Relaxed structures from a DFT study of these cases:
- HfCl4 adsorbed on a full inhibitor layer of iodoethane (bound by EtI → C2H5* + I*; 1.7 per nm²) on amorphous HfO2 with 6.7 OH per nm²
- the reaction HfCl4 → HfCl3* + Cl* at a full inhibitor layer of iodoethane (bound by EtI → C2H5* + I*; 1.7 per nm²) on amorphous HfO2 with 6.7 OH per nm²
- the reaction O-H* + HfCl4 → O-HfCl3* + HCl at a full inhibitor layer of iodoethane (bound by EtI → C2H5* + I*; 1.7 per nm²) on amorphous HfO2 with 6.7 OH per nm²
- the reaction [I]* + HfCl4 → Cl* + [I]HfCl3 at a full inhibitor layer of iodoethane (bound by EtI → C2H5* + I*; 1.7 per nm²) on amorphous HfO2 with 6.7 OH per nm²
- HfCl4 adsorbed on a full inhibitor layer of iodoethane (bound by EtI → C2H5* + I*; 1.7 per nm²), less one molecule per cell, on amorphous HfO2 with 6.7 OH per nm²
- the reaction HfCl4 → HfCl3* + Cl* at a full inhibitor layer of iodoethane (bound by EtI → C2H5* + I*; 1.7 per nm²), less one molecule per cell, on amorphous HfO2 with 6.7 OH per nm²
- the reaction O-H* + HfCl4 → O-HfCl3* + HCl at a full inhibitor layer of iodoethane (bound by EtI → C2H5* + I*; 1.7 per nm²), less one molecule per cell, on amorphous HfO2 with 6.7 OH per nm²
- the reaction [I]* + HfCl4 → Cl* + [I]HfCl3* at a full inhibitor layer of iodoethane (bound by EtI → C2H5* + I*; 1.7 per nm²), less one molecule per cell, on amorphous HfO2 with 6.7 OH per nm²

They can include metastable forms and reference structures, such as a clean host or a free molecule. Learned potentials proposed many of the starting structures, and made any amorphous part.

A slab (C4H24Hf28I2O63), relaxed in r2SCAN+rVV10 with the first 49 atoms held:
121
Lattice="11.0452 0 0 -0.3012 10.8186 0 0 0 27.5" pbc="T T F"
H 3.936 6.808 6
O 4.147 7.473 6.655
H 0.503 1.544 7.021
H 2.618 3.776 7.005
O 1.034 0.885 7.479
O 1.971 3.436 7.627
H 6.892 8.544 7.691
O 1.544 9.102 7.869
O 9.528 8.735 8.066
Hf 3.057 7.979 8.209
H 4.377 10.627 8.22
O 2.018 6.307 8.3
O 4.565 9.685 8.312
O 6.901 8.257 8.61
Hf -0.088 9.996 8.559
O 10.165 4.413 8.75
Hf 2.333 1.742 8.914
O 4.261 1.958 8.916
Hf 1.026 4.792 8.981
H 6.879 6.044 8.958
O 9.872 0.572 9.287
O 6.962 5.309 9.578
O 7.571 2.533 9.751
Hf 8.725 8.243 9.782
O 1.72 0.124 9.932
Hf 5.617 9.168 10.042
O 1.548 3.061 10.13
Hf 8.717 4.309 10.109
O 3.958 7.954 10.117
Hf 5.618 2.347 10.356
O 9.403 6.454 10.389
O 10.53 9.066 10.431
O 5.564 0.263 10.567
Hf 8.797 1.012 10.78
O 7.66 9.826 10.836
O 0.983 5.385 10.872
O 5.046 4.194 10.951
O 6.887 7.56 10.973
O 9.74 2.813 11.215
Hf 6.206 5.764 11.69
O 1.466 8.172 11.661
Hf 0.733 10.249 11.7
Hf -0.152 6.857 11.828
Hf 0.517 3.438 11.92
O 7.726 4.499 11.956
O 4.279 2.079 12.061
O 6.846 1.814 12.203
Hf 3.387 7.977 12.179
O 5.192 9.052 12.168
O 10.019 0.162 12.217
O 1.023 1.497 12.365
O 4.159 6.148 12.36
O 10.303 5.062 12.63
O 2.779 10.192 12.565
Hf 5.244 0.34 12.655
Hf 4.028 3.937 12.802
O 9.383 8.095 12.792
Hf 7.339 8.708 12.781
O 2.051 4.106 13.158
O 6.756 6.874 13.447
Hf 7.435 3.189 13.589
O 5.778 4.393 13.59
O 6.721 10.463 13.595
O 0.449 9.845 13.757
Hf 10.747 1.049 13.97
O 0.411 6.881 13.978
O 8.828 1.771 14.143
O -0.045 3.135 14.176
O 2.952 8.128 14.283
O 4.453 0.156 14.505
O 3.83 2.755 14.594
Hf 10.284 5.115 14.62
Hf 10.05 8.575 14.696
Hf 2.308 10.162 14.671
O 8.296 4.741 14.782
O 7.903 8.631 14.9
O 6.46 1.975 14.979
H 5.578 5.161 14.989
O 1.53 1.189 15.065
Hf 1.894 3.272 15.063
Hf 7.861 0.369 15.28
O 3.293 5.162 15.277
Hf 7.5 6.605 15.327
O 9.529 10.492 15.272
Hf 2.003 6.695 15.363
O 9.532 6.808 15.652
O 0.837 4.958 15.832
O 5.758 5.604 15.878
Hf 4.731 1.59 15.971
O 0.924 8.611 16.058
O 6.251 0.088 16.63
O 3.094 10.804 16.662
O 2.951 3.005 16.933
H 5.598 10.064 16.932
Hf 4.213 4.899 17.118
O 2.924 6.698 17.219
H 0.774 0.14 17.331
H 2.737 0.188 17.334
O 5.414 3.155 17.267
O 7.179 7.233 17.332
H 6.382 3.212 17.377
I 8.934 2.166 17.531
C 0.844 8.82 17.494
H 8.654 8.619 17.576
H 10.091 10.045 17.693
H 2.542 2.907 17.811
H 6.412 6.675 17.901
H 0.357 7.945 17.938
H 1.87 8.862 17.868
C 0.116 10.086 17.885
H 2.661 6.938 18.113
C 8.044 7.968 18.206
O 5.453 5.952 18.396
H 9.517 6.407 18.394
H 7.424 8.614 18.837
C 8.901 7.04 19.037
H 0.253 10.267 18.954
H 5.304 5.905 19.344
H 8.283 6.393 19.66
H 9.554 7.617 19.696
I 2.819 4.53 19.771

A slab (C4Cl4H24Hf29I2O63), relaxed in r2SCAN+rVV10 with the first 49 atoms held:
126
Lattice="11.0452 0 0 -0.3012 10.8186 0 0 0 30" pbc="T T F"
H 3.936 6.808 6
O 4.147 7.473 6.655
H 0.503 1.544 7.021
H 2.618 3.776 7.005
O 1.034 0.885 7.479
O 1.971 3.436 7.627
H 6.892 8.544 7.691
O 1.544 9.102 7.87
O 9.528 8.735 8.066
Hf 3.057 7.979 8.209
H 4.377 10.627 8.22
O 2.018 6.307 8.3
O 4.565 9.685 8.312
O 6.901 8.257 8.61
Hf -0.088 9.996 8.559
O 10.165 4.413 8.75
Hf 2.333 1.742 8.914
O 4.261 1.958 8.916
Hf 1.026 4.792 8.981
H 6.879 6.044 8.958
O 9.872 0.572 9.287
O 6.962 5.309 9.578
O 7.571 2.533 9.751
Hf 8.725 8.243 9.782
O 1.72 0.124 9.932
Hf 5.617 9.168 10.042
O 1.548 3.061 10.13
Hf 8.717 4.309 10.109
O 3.958 7.954 10.117
Hf 5.618 2.347 10.356
O 9.403 6.454 10.389
O 10.53 9.066 10.431
O 5.564 0.263 10.567
Hf 8.797 1.012 10.78
O 7.66 9.826 10.836
O 0.983 5.385 10.872
O 5.046 4.194 10.951
O 6.887 7.56 10.973
O 9.74 2.813 11.216
Hf 6.206 5.764 11.69
O 1.466 8.172 11.661
Hf 0.733 10.249 11.7
Hf -0.152 6.857 11.828
Hf 0.517 3.438 11.92
O 7.726 4.499 11.956
O 4.279 2.079 12.061
O 6.846 1.814 12.203
Hf 3.387 7.977 12.179
O 5.192 9.052 12.168
O 10.01 0.158 12.217
O 1.014 1.492 12.357
O 4.178 6.147 12.357
O 10.315 5.072 12.628
O 2.784 10.201 12.556
Hf 5.229 0.332 12.654
Hf 4.034 3.943 12.803
O 9.391 8.088 12.815
Hf 7.34 8.712 12.79
O 2.063 4.073 13.148
O 6.769 6.866 13.457
Hf 7.463 3.166 13.578
O 5.795 4.384 13.604
O 6.709 10.459 13.601
O 0.441 9.857 13.759
Hf 10.743 1.047 13.966
O 0.439 6.872 14.028
O 8.828 1.757 14.142
O -0.052 3.138 14.158
O 2.847 8.135 14.222
O 4.431 0.182 14.503
O 3.859 2.809 14.63
Hf 10.303 5.123 14.617
O 8.322 4.749 14.737
Hf 10.053 8.584 14.719
Hf 2.297 10.163 14.684
H 5.787 4.917 14.928
O 7.898 8.626 14.92
O 1.53 1.211 15.05
O 6.466 1.978 14.984
Hf 1.892 3.263 15.052
O 3.277 5.259 15.208
Hf 7.853 0.364 15.298
Hf 7.512 6.586 15.317
O 9.525 10.494 15.276
Hf 1.999 6.768 15.458
O 9.525 6.804 15.671
O 0.837 4.934 15.831
O 5.934 5.358 15.879
Hf 4.74 1.579 15.989
O 0.931 8.658 16.064
O 6.221 0.05 16.612
O 3.375 0.031 16.652
Cl 4.32 7.678 16.727
H 5.492 10.025 16.813
O 2.968 3.119 16.931
Hf 4.262 4.881 16.936
O 5.418 3.136 17.307
H 6.396 3.178 17.346
H 2.801 0.127 17.419
O 7.211 7.157 17.432
H 0.776 0.151 17.453
I 8.876 2.155 17.52
C 0.822 8.82 17.522
H 1.553 5.333 17.597
H 6.267 7.306 17.643
O 2.286 5.978 17.659
H 10.071 10.037 17.703
H 2.487 3.005 17.802
H 0.316 7.934 17.912
H 1.839 8.811 17.919
C 0.088 10.069 17.939
H 9.059 7.763 18.025
H 7.808 9.034 18.104
C 8.034 7.985 18.318
O 4.391 5.308 18.968
H 0.189 10.187 19.021
H 4.992 4.835 19.556
I 1.362 3.395 19.732
C 7.772 7.63 19.756
Hf 2.593 6.103 19.916
Cl 3.506 8.294 19.926
H 8.047 6.593 19.951
H 6.723 7.789 20.019
Cl 0.383 6.875 20.332
H 8.381 8.267 20.399
Cl 3.487 5.492 21.985

A slab (C4Cl4H24Hf29I2O63), relaxed in r2SCAN+rVV10 with the first 49 atoms held:
126
Lattice="11.0452 0 0 -0.3012 10.8186 0 0 0 30" pbc="T T F"
H 3.936 6.808 6
O 4.147 7.473 6.655
H 0.503 1.544 7.021
H 2.618 3.776 7.005
O 1.034 0.885 7.479
O 1.971 3.436 7.627
H 6.892 8.544 7.691
O 1.544 9.102 7.87
O 9.528 8.735 8.066
Hf 3.057 7.979 8.209
H 4.377 10.627 8.22
O 2.018 6.307 8.3
O 4.565 9.685 8.312
O 6.901 8.257 8.61
Hf -0.088 9.996 8.559
O 10.165 4.413 8.75
Hf 2.333 1.742 8.914
O 4.261 1.958 8.916
Hf 1.026 4.792 8.981
H 6.879 6.044 8.958
O 9.872 0.572 9.287
O 6.962 5.309 9.578
O 7.571 2.533 9.751
Hf 8.725 8.243 9.782
O 1.72 0.124 9.932
Hf 5.617 9.168 10.042
O 1.548 3.061 10.13
Hf 8.717 4.309 10.109
O 3.958 7.954 10.117
Hf 5.618 2.347 10.356
O 9.403 6.454 10.389
O 10.53 9.066 10.431
O 5.564 0.263 10.567
Hf 8.797 1.012 10.78
O 7.66 9.826 10.836
O 0.983 5.385 10.872
O 5.046 4.194 10.951
O 6.887 7.56 10.973
O 9.74 2.813 11.216
Hf 6.206 5.764 11.69
O 1.466 8.172 11.661
Hf 0.733 10.249 11.7
Hf -0.152 6.857 11.828
Hf 0.517 3.438 11.92
O 7.726 4.499 11.956
O 4.279 2.079 12.061
O 6.846 1.814 12.203
Hf 3.387 7.977 12.179
O 5.192 9.052 12.168
O 10.016 0.159 12.214
O 1.017 1.495 12.359
O 4.174 6.146 12.353
O 10.314 5.072 12.625
O 2.785 10.203 12.555
Hf 5.227 0.332 12.654
Hf 4.029 3.941 12.8
O 9.389 8.09 12.816
Hf 7.335 8.704 12.795
O 2.059 4.073 13.152
O 6.765 6.86 13.464
Hf 7.469 3.165 13.574
O 5.796 4.372 13.584
O 6.709 10.458 13.6
O 0.441 9.859 13.761
Hf 10.745 1.049 13.965
O 0.442 6.874 14.018
O 8.829 1.753 14.135
O -0.054 3.142 14.164
O 2.86 8.148 14.23
O 4.432 0.186 14.503
O 3.86 2.818 14.646
Hf 10.303 5.125 14.613
O 8.32 4.765 14.722
Hf 10.047 8.586 14.718
Hf 2.297 10.173 14.685
H 5.817 4.855 14.903
O 7.891 8.626 14.924
O 6.466 1.979 14.981
O 1.529 1.216 15.055
Hf 1.891 3.271 15.061
O 3.287 5.273 15.192
Hf 7.852 0.358 15.292
Hf 7.5 6.584 15.337
O 9.523 10.496 15.274
Hf 2.001 6.774 15.44
O 9.524 6.803 15.66
O 0.843 4.951 15.83
O 5.978 5.268 15.864
Hf 4.75 1.576 15.993
O 0.932 8.659 16.06
O 6.239 0.064 16.621
O 3.372 0.032 16.654
Cl 4.537 7.637 16.667
O 2.948 3.16 16.944
Hf 4.289 4.899 16.907
H 5.55 10.034 16.872
O 5.406 3.122 17.324
H 6.385 3.164 17.349
H 2.792 0.132 17.415
H 0.654 0.118 17.452
I 8.882 2.221 17.487
O 7.395 7.03 17.518
C 0.795 8.804 17.516
H 1.603 5.424 17.599
O 2.324 6.087 17.619
H 9.99 9.932 17.7
H 2.454 3.079 17.807
H 6.528 7.286 17.876
H 0.313 7.899 17.888
H 1.804 8.83 17.93
C 0.006 10.019 17.934
H 9.259 6.449 18.115
C 8.371 6.847 18.602
O 4.374 5.28 18.953
H 8.599 7.836 19.005
H 0.099 10.135 19.016
H 7.651 4.919 19.22
H 4.921 4.741 19.535
C 7.842 5.905 19.65
I 1.233 3.608 19.693
Cl 3.681 8.342 19.818
Hf 2.651 6.209 19.893
H 6.935 6.295 20.12
H 8.599 5.788 20.427
Cl 0.505 7.106 20.416
Cl 3.549 5.556 21.947

A slab (C4Cl4H24Hf29I2O63), relaxed in r2SCAN+rVV10 with the first 49 atoms held:
126
Lattice="11.0452 0 0 -0.3012 10.8186 0 0 0 30" pbc="T T F"
H 3.936 6.808 6
O 4.147 7.473 6.655
H 0.503 1.544 7.021
H 2.618 3.776 7.005
O 1.034 0.885 7.479
O 1.971 3.436 7.627
H 6.892 8.544 7.691
O 1.544 9.102 7.87
O 9.528 8.735 8.066
Hf 3.057 7.979 8.209
H 4.377 10.627 8.22
O 2.018 6.307 8.3
O 4.565 9.685 8.312
O 6.901 8.257 8.61
Hf -0.088 9.996 8.559
O 10.165 4.413 8.75
Hf 2.333 1.742 8.914
O 4.261 1.958 8.916
Hf 1.026 4.792 8.981
H 6.879 6.044 8.958
O 9.872 0.572 9.287
O 6.962 5.309 9.578
O 7.571 2.533 9.751
Hf 8.725 8.243 9.782
O 1.72 0.124 9.932
Hf 5.617 9.168 10.042
O 1.548 3.061 10.13
Hf 8.717 4.309 10.109
O 3.958 7.954 10.117
Hf 5.618 2.347 10.356
O 9.403 6.454 10.389
O 10.53 9.066 10.431
O 5.564 0.263 10.567
Hf 8.797 1.012 10.78
O 7.66 9.826 10.836
O 0.983 5.385 10.872
O 5.046 4.194 10.951
O 6.887 7.56 10.973
O 9.74 2.813 11.216
Hf 6.206 5.764 11.69
O 1.466 8.172 11.661
Hf 0.733 10.249 11.7
Hf -0.152 6.857 11.828
Hf 0.517 3.438 11.92
O 7.726 4.499 11.956
O 4.279 2.079 12.061
O 6.846 1.814 12.203
Hf 3.387 7.977 12.179
O 5.192 9.052 12.168
O 10 0.172 12.23
O 1.015 1.501 12.355
O 4.173 6.154 12.388
O 10.286 5.064 12.612
O 2.804 10.204 12.552
Hf 5.194 0.324 12.657
Hf 4.025 3.94 12.807
O 9.392 8.109 12.762
Hf 7.345 8.692 12.757
O 2.036 4.128 13.156
O 6.785 6.855 13.427
Hf 7.383 3.172 13.616
O 5.773 4.353 13.607
O 6.702 10.446 13.564
O 0.46 9.87 13.749
O 0.41 6.895 13.943
Hf 10.742 1.073 13.965
O -0.074 3.157 14.179
O 8.811 1.77 14.254
O 2.929 8.159 14.277
O 4.428 0.246 14.53
O 3.781 2.793 14.578
Hf 10.267 5.136 14.594
Hf 10.067 8.588 14.673
Hf 2.297 10.2 14.693
O 8.273 4.728 14.835
O 7.935 8.639 14.867
H 5.114 6.063 15.004
O 1.494 1.243 15.051
O 6.47 1.838 15.121
Hf 1.879 3.321 15.067
Hf 7.878 0.246 15.238
O 3.249 5.235 15.295
Hf 7.51 6.619 15.338
O 9.557 10.506 15.267
Hf 1.96 6.762 15.373
O 9.555 6.827 15.602
O 0.798 4.993 15.833
O 5.54 6.226 15.864
Hf 4.646 1.688 16.023
O 0.876 8.625 16.05
O 3.291 0.012 16.592
O 5.499 3.581 16.847
H 6.463 3.596 16.83
Cl 5.889 9.803 16.769
O 2.985 3.088 16.915
Hf 4.184 5.115 17.15
O 2.892 6.857 17.218
H 2.854 0.044 17.448
O 7.577 6.592 17.454
C 0.744 8.745 17.502
H -0.045 10.752 17.482
H 9.6 4.783 17.557
H 9.761 9.514 17.67
H 2.624 2.929 17.806
H 3.053 7.506 17.913
H 0.479 7.759 17.898
H 1.727 9.001 17.898
C -0.258 9.781 17.929
I 8.432 1.505 17.963
H 6.624 6.46 17.958
H 9.407 7.257 18.091
O 4.983 1.368 18.157
O 5.409 6.178 18.413
C 8.66 6.533 18.411
C 9.233 5.145 18.52
H 4.917 2.198 18.655
H 8.486 4.442 18.888
H -0.223 9.88 19.017
H 10.074 5.142 19.218
Hf 5.799 10.767 19.206
H 5.304 6.112 19.366
H 8.258 6.866 19.366
Cl 3.918 9.339 19.554
I 3.083 4.345 19.794
Cl 7.459 9.252 19.96
Cl 6.03 1.338 21.07

A slab (C4ClH24Hf28IO63), relaxed in r2SCAN+rVV10 with the first 49 atoms held:
121
Lattice="11.0452 0 0 -0.3012 10.8186 0 0 0 30" pbc="T T F"
H 3.936 6.808 6
O 4.147 7.473 6.655
H 0.503 1.544 7.021
H 2.618 3.776 7.005
O 1.034 0.885 7.479
O 1.971 3.436 7.627
H 6.892 8.544 7.691
O 1.544 9.102 7.87
O 9.528 8.735 8.066
Hf 3.057 7.979 8.209
H 4.377 10.627 8.22
O 2.018 6.307 8.3
O 4.565 9.685 8.312
O 6.901 8.257 8.61
Hf -0.088 9.996 8.559
O 10.165 4.413 8.75
Hf 2.333 1.742 8.914
O 4.261 1.958 8.916
Hf 1.026 4.792 8.981
H 6.879 6.044 8.958
O 9.872 0.572 9.287
O 6.962 5.309 9.578
O 7.571 2.533 9.751
Hf 8.725 8.243 9.782
O 1.72 0.124 9.932
Hf 5.617 9.168 10.042
O 1.548 3.061 10.13
Hf 8.717 4.309 10.109
O 3.958 7.954 10.117
Hf 5.618 2.347 10.356
O 9.403 6.454 10.389
O 10.53 9.066 10.431
O 5.564 0.263 10.567
Hf 8.797 1.012 10.78
O 7.66 9.826 10.836
O 0.983 5.385 10.872
O 5.046 4.194 10.951
O 6.887 7.56 10.973
O 9.74 2.813 11.216
Hf 6.206 5.764 11.69
O 1.466 8.172 11.661
Hf 0.733 10.249 11.7
Hf -0.152 6.857 11.828
Hf 0.517 3.438 11.92
O 7.726 4.499 11.956
O 4.279 2.079 12.061
O 6.846 1.814 12.203
Hf 3.387 7.977 12.179
O 5.192 9.052 12.168
O 10.002 0.174 12.236
O 1.025 1.501 12.355
O 4.18 6.159 12.393
O 10.281 5.067 12.614
O 2.82 10.213 12.555
Hf 5.166 0.319 12.654
Hf 7.341 8.692 12.74
Hf 4.03 3.932 12.822
O 9.39 8.116 12.758
O 2.041 4.134 13.148
O 6.785 6.86 13.426
O 6.688 10.444 13.527
Hf 7.389 3.166 13.616
O 5.784 4.353 13.614
O 0.477 9.878 13.751
O 0.395 6.907 13.943
Hf 10.765 1.079 13.969
O -0.06 3.163 14.169
O 8.842 1.794 14.27
O 2.92 8.166 14.282
O 4.485 0.24 14.552
O 3.784 2.804 14.592
Hf 10.248 5.138 14.594
Hf 10.062 8.61 14.664
Hf 2.332 10.211 14.704
O 8.26 4.731 14.877
O 7.913 8.672 14.854
H 5.121 6.006 14.981
O 1.515 1.248 15.072
Hf 1.892 3.326 15.061
Hf 7.877 0.227 15.173
O 6.528 1.855 15.182
O 3.242 5.273 15.271
Hf 7.498 6.652 15.337
O 9.575 10.522 15.275
Hf 1.924 6.772 15.366
O 9.541 6.849 15.597
O 0.777 4.998 15.822
O 5.526 6.201 15.845
Hf 4.677 1.689 16.109
O 0.855 8.651 16.057
H 6.427 3.738 16.576
O 3.058 10.728 16.583
O 2.963 3.189 16.93
O 5.516 3.61 16.86
Hf 4.151 5.11 17.119
O 2.757 6.778 17.253
H 0.696 0.171 17.368
O 7.461 6.837 17.425
Cl 6.95 10.485 17.418
C 0.74 8.866 17.491
H 2.845 10.786 17.519
H 9.966 10.06 17.642
H 2.682 2.915 17.817
H 6.462 6.585 17.948
H 0.269 7.976 17.926
H 9.015 8.074 17.93
H 1.757 8.936 17.882
C -0.017 10.116 17.876
H 9.887 5.732 18.044
O 4.687 1.364 18.092
H 2.598 7.152 18.121
O 5.37 6.239 18.389
C 8.422 7.28 18.388
H 5.04 2.011 18.706
C 9.293 6.14 18.864
H 0.085 10.258 18.954
H 7.868 7.733 19.216
H 8.684 5.338 19.287
H 5.324 6.05 19.331
H 9.977 6.485 19.642
I 3.055 4.522 19.847

A slab (C2Cl4H19Hf29IO63), relaxed in r2SCAN+rVV10 with the first 49 atoms held:
118
Lattice="11.0452 0 0 -0.3012 10.8186 0 0 0 30" pbc="T T F"
H 3.936 6.808 6
O 4.147 7.473 6.655
H 0.503 1.544 7.021
H 2.618 3.776 7.005
O 1.034 0.885 7.479
O 1.971 3.436 7.627
H 6.892 8.544 7.691
O 1.544 9.102 7.87
O 9.528 8.735 8.066
Hf 3.057 7.979 8.209
H 4.377 10.627 8.22
O 2.018 6.307 8.3
O 4.565 9.685 8.312
O 6.901 8.257 8.61
Hf -0.088 9.996 8.559
O 10.165 4.413 8.75
Hf 2.333 1.742 8.914
O 4.261 1.958 8.916
Hf 1.026 4.792 8.981
H 6.879 6.044 8.958
O 9.872 0.572 9.287
O 6.962 5.309 9.578
O 7.571 2.533 9.751
Hf 8.725 8.243 9.782
O 1.72 0.124 9.932
Hf 5.617 9.168 10.042
O 1.548 3.061 10.13
Hf 8.717 4.309 10.109
O 3.958 7.954 10.117
Hf 5.618 2.347 10.356
O 9.403 6.454 10.389
O 10.53 9.066 10.431
O 5.564 0.263 10.567
Hf 8.797 1.012 10.78
O 7.66 9.826 10.836
O 0.983 5.385 10.872
O 5.046 4.194 10.951
O 6.887 7.56 10.973
O 9.74 2.813 11.216
Hf 6.206 5.764 11.69
O 1.466 8.172 11.661
Hf 0.733 10.249 11.7
Hf -0.152 6.857 11.828
Hf 0.517 3.438 11.92
O 7.726 4.499 11.956
O 4.279 2.079 12.061
O 6.846 1.814 12.203
Hf 3.387 7.977 12.179
O 5.192 9.052 12.168
O 9.929 0.185 12.268
O 0.967 1.486 12.349
O 4.217 6.128 12.401
O 10.287 5.045 12.608
O 2.816 10.18 12.565
Hf 5.14 0.285 12.672
Hf 4.048 3.921 12.839
O 9.409 8.101 12.78
Hf 7.369 8.719 12.762
O 2.055 4.067 13.154
O 6.765 6.888 13.431
Hf 7.525 3.225 13.499
O 6.652 10.447 13.622
O 5.826 4.195 13.662
O 0.444 9.907 13.705
O 0.423 6.847 13.911
Hf 10.688 1.065 13.997
O 10.93 3.14 14.174
O 3.017 8.102 14.241
O 8.681 1.702 14.385
O 4.432 0.227 14.597
O 3.803 2.763 14.632
Hf 10.27 5.136 14.614
O 8.256 4.814 14.67
Hf 10.188 8.569 14.726
Hf 2.23 10.085 14.74
O 7.961 8.67 14.864
O 1.484 1.227 15.045
H 5.143 5.945 15.015
Hf 1.855 3.304 15.068
O 3.268 5.199 15.301
Hf 7.521 6.645 15.329
O 9.621 10.467 15.328
Hf 7.895 0.004 15.351
Hf 1.935 6.818 15.396
O 9.564 6.815 15.617
O 0.83 4.99 15.814
O 0.984 8.627 15.836
O 5.582 6.095 15.87
O 6.536 1.487 15.966
Hf 4.481 1.605 16.104
O 6.185 9.61 16.619
O 2.924 10.752 16.653
O 2.898 3.002 16.947
H 6.519 8.718 16.931
O 5.474 3.477 17.019
Hf 4.163 5.023 17.105
O 2.93 6.834 17.222
Cl 9.046 3.817 17.254
O 7.353 7.331 17.31
H 5.758 10.051 17.376
H 2.35 10.74 17.423
H 8.986 8.58 17.575
Hf 7.054 2.557 17.775
H 2.517 2.946 17.845
Cl 8.613 0.592 17.934
H 6.315 6.571 18.061
H 2.702 7.229 18.067
H 9.822 6.336 18.184
C 8.349 7.913 18.172
O 5.513 6.066 18.463
Cl 5.216 0.93 18.615
C 9.194 6.885 18.884
H 7.825 8.548 18.895
H 5.787 5.569 19.248
H 8.576 6.166 19.426
H 9.839 7.388 19.608
I 2.894 4.546 19.714
Cl 6.971 3.508 19.962

A slab (C2Cl4H19Hf29IO63), relaxed in r2SCAN+rVV10 with the first 49 atoms held:
118
Lattice="11.0452 0 0 -0.3012 10.8186 0 0 0 30" pbc="T T F"
H 3.936 6.808 6
O 4.147 7.473 6.655
H 0.503 1.544 7.021
H 2.618 3.776 7.005
O 1.034 0.885 7.479
O 1.971 3.436 7.627
H 6.892 8.544 7.691
O 1.544 9.102 7.87
O 9.528 8.735 8.066
Hf 3.057 7.979 8.209
H 4.377 10.627 8.22
O 2.018 6.307 8.3
O 4.565 9.685 8.312
O 6.901 8.257 8.61
Hf -0.088 9.996 8.559
O 10.165 4.413 8.75
Hf 2.333 1.742 8.914
O 4.261 1.958 8.916
Hf 1.026 4.792 8.981
H 6.879 6.044 8.958
O 9.872 0.572 9.287
O 6.962 5.309 9.578
O 7.571 2.533 9.751
Hf 8.725 8.243 9.782
O 1.72 0.124 9.932
Hf 5.617 9.168 10.042
O 1.548 3.061 10.13
Hf 8.717 4.309 10.109
O 3.958 7.954 10.117
Hf 5.618 2.347 10.356
O 9.403 6.454 10.389
O 10.53 9.066 10.431
O 5.564 0.263 10.567
Hf 8.797 1.012 10.78
O 7.66 9.826 10.836
O 0.983 5.385 10.872
O 5.046 4.194 10.951
O 6.887 7.56 10.973
O 9.74 2.813 11.216
Hf 6.206 5.764 11.69
O 1.466 8.172 11.661
Hf 0.733 10.249 11.7
Hf -0.152 6.857 11.828
Hf 0.517 3.438 11.92
O 7.726 4.499 11.956
O 4.279 2.079 12.061
O 6.846 1.814 12.203
Hf 3.387 7.977 12.179
O 5.192 9.052 12.168
O 9.924 0.186 12.271
O 0.965 1.485 12.349
O 4.218 6.128 12.403
O 10.285 5.044 12.601
O 2.814 10.18 12.566
Hf 5.142 0.286 12.674
Hf 4.049 3.919 12.842
O 9.406 8.102 12.779
Hf 7.366 8.716 12.768
O 2.055 4.065 13.154
O 6.768 6.88 13.436
Hf 7.525 3.227 13.499
O 6.652 10.45 13.629
O 5.826 4.191 13.668
O 0.439 9.905 13.703
O 0.423 6.846 13.907
Hf 10.684 1.065 13.997
O 10.926 3.14 14.174
O 3.014 8.101 14.241
O 8.679 1.712 14.396
O 4.434 0.223 14.599
O 3.801 2.76 14.637
Hf 10.274 5.142 14.603
O 8.27 4.8 14.67
Hf 10.179 8.571 14.725
Hf 2.227 10.084 14.737
O 7.956 8.663 14.866
O 1.479 1.224 15.041
H 5.145 5.93 15.023
Hf 1.852 3.301 15.067
O 3.261 5.198 15.303
Hf 7.521 6.63 15.337
O 9.614 10.466 15.327
Hf 7.891 0.014 15.359
Hf 1.929 6.821 15.395
O 9.562 6.813 15.61
O 0.823 4.986 15.813
O 0.977 8.625 15.834
O 5.581 6.08 15.88
O 6.53 1.49 15.995
Hf 4.474 1.597 16.111
O 6.272 9.631 16.686
O 2.914 10.746 16.65
O 2.876 2.996 16.95
O 5.43 3.461 17.04
H 6.597 8.725 16.995
Hf 4.142 5.022 17.109
O 2.925 6.842 17.221
O 7.349 7.347 17.316
Cl 8.814 4.138 17.427
H 5.815 10.072 17.427
H 2.337 10.73 17.419
H 8.93 8.636 17.667
Hf 7.013 2.583 17.824
H 2.486 2.941 17.844
Cl 8.707 0.739 17.904
H 6.309 6.551 18.077
H 2.697 7.246 18.062
C 8.441 7.778 18.15
H 9.176 6.972 18.215
O 5.512 6.04 18.467
Cl 5.216 0.875 18.618
H 5.773 5.552 19.263
C 7.946 8.178 19.521
H 7.191 8.965 19.46
I 2.857 4.559 19.711
Cl 6.834 3.41 20.055
H 7.522 7.323 20.053
H 8.777 8.561 20.115
